Relaxed crystal structures

ZnCr2O7 (I-4), relaxed in r2SCAN+U:
{"group": "I-4", "cell": {"a": 8.386, "c": 14.856}, "sites": [["Zn", "2a", 0, 0, 0], ["Zn", "2c", 0, 0.5, 0.25], ["Cr", "8g", 0.1194, 0.1428, 0.1857], ["O", "8g", 0.1594, 0.0755, 0.0844], ["O", "8g", 1.0168, 0.3092, 0.1793], ["O", "8g", 0.2758, 0.1688, 0.2406], ["O", "4e", 0, 0, 0.2399]]}

BeCr2O7 (I-4), relaxed in r2SCAN+U:
{"group": "I-4", "cell": {"a": 7.959, "c": 13.814}, "sites": [["Be", "2a", 0, 0, 0], ["Be", "2c", 0, 0.5, 0.25], ["Cr", "8g", 0.1162, 0.1552, 0.1809], ["O", "8g", 0.141, 0.0885, 0.0693], ["O", "8g", 0.0096, 0.3319, 0.1839], ["O", "8g", 0.2893, 0.178, 0.2315], ["O", "4e", 0, 0, 0.2413]]}

BeCr2O7 (P42/m), no spin, relaxed in r2SCAN+U:
{"group": "P4_2/m", "cell": {"a": 7.379, "c": 9.158}, "sites": [["Be", "2e", 0, 0, 0.25], ["Cr", "4j", 0.0506, 0.2704, 0], ["O", "2c", 0, 0.5, 0], ["O", "4j", 0.2598, 0.2432, 0], ["O", "8k", 0.0353, 0.8267, 0.1456]]}

BeCrO4 (I-4), relaxed in PBEsol:
{"group": "I-4", "cell": {"a": 5.131, "c": 7.487}, "sites": [["Be", "2a", 0, 0, 0], ["Cr", "2c", 0, 0.5, 0.25], ["O", "8g", 0.0671, 0.248, 0.1243]]}
